Monoclinic Ca2HgO2Cl2 from first principles

Ca2HgO2Cl2 was derived from Sr2HgO2Cl2 (C2/m; itself a constructed crystal) by replacing Sr by Ca.

r2SCAN: meta-GGA DFT (our DFT code), gave the structure
G0W0@PBE: many-body GW (VASP), at the r2SCAN geometry
PBEsol: plane-wave DFT (our DFT code), relaxed for itself

Computing times, on virtual CPUs of a shared AMD EPYC server
Method | k-points | One run
r2SCAN (our DFT code) | 7×7×4 | 46 s on 1 CPU
PBEsol (our DFT code) | 7×7×4 | 26 s on 1 CPU
r2SCAN+D3(BJ) (our DFT code) | 7×7×4 | 87 s on 1 CPU
r2SCAN-L (VASP) | 7×7×4 | not given
HSE06 (VASP) | 4×4×2 | not given
DSH (our DFT code) | 4×4×2 | 77 s on 1 CPU
G0W0@PBE (VASP) | 4×4×2 | not given
evGW@r2SCAN (VASP) | 3×3×2 | not given
G0W0+BSE (VASP) | 6×6×4 | not given
One run is the wall time to compute the 7-atom cell from scratch, at fixed geometry with those k-points, plus any analysis of its bands, orbitals and charges, which differs between methods. One run of DSH (our DFT code) leaves out the run for its permittivity. The time of a method with +BSE in its name includes its semilocal bands and screening, but not the run whose gap it borrows.

The cell's proportions changed by 24% as it relaxed. The G0W0@PBE gap is rough, as its basis and k-mesh aren't fully converged. Spin-orbit coupling is left out of the properties listed below, though the crystal holds Hg.

data_Ca2HgO2Cl2
_symmetry_space_group_name_H-M 'C2/m'
_symmetry_Int_Tables_number 12
_cell_length_a 12.668
_cell_length_b 3.777
_cell_length_c 6.739
_cell_angle_alpha 90
_cell_angle_beta 115.73
_cell_angle_gamma 90
loop_
_atom_site_label
_atom_site_fract_x
_atom_site_fract_y
_atom_site_fract_z
O1 0.1656 0 0.0346
Cl1 0.3842 0 0.5602
Ca1 0.7655 0 0.229
Hg1 0 0 0

Property | r2SCAN | G0W0@PBE | PBEsol
Band gap (eV) | 3.88 | 5.36 | 3.40
Formation energy (eV/atom) | −2.306 | n/a | −2.134
Volume per atom (Å³) | 20.75 | n/a | 20.23
Mean static permittivity | 6.9 | n/a | 7.6
Bulk modulus (GPa) | n/a | n/a | 48
Harmonic-mean electron mass (m_e) | 0.637 | n/a | 0.615

In r2SCAN the gap is indirect; the valence edge is mainly O p and Cl p; the conduction edge is mainly Ca s, O p and Hg s. evGW@r2SCAN tends to overestimate gaps. The self-consistent evGW@r2SCAN in the program VASP gives a band gap of 6.55 eV. Excitons were added by the Bethe-Salpeter equation (G0W0+BSE, in VASP), on PBEsol bands moved rigidly to the gap of G0W0@PBE. In tests, such excitons' binding energies lay up to 35% above those of published calculations. The ions are held still. In a polar crystal their screening weakens the real binding, at times severalfold if it is well under 1 eV. The equation's k-mesh and limited bands can put its refractive index 5% off, or 10% near the absorption edge. Too narrow a borrowed gap puts the excitons too low by as much, and an index too high. In G0W0+BSE, the lowest direct exciton's binding energy is 1.33 eV, the lowest bright exciton's energy is 4.87 eV and the mean refractive index at 589 nm is 1.94. The binding energy counts from the smallest direct gap, and that exciton is dark or weak.

At 0 K, r2SCAN finds no imaginary vibration at the zone centre.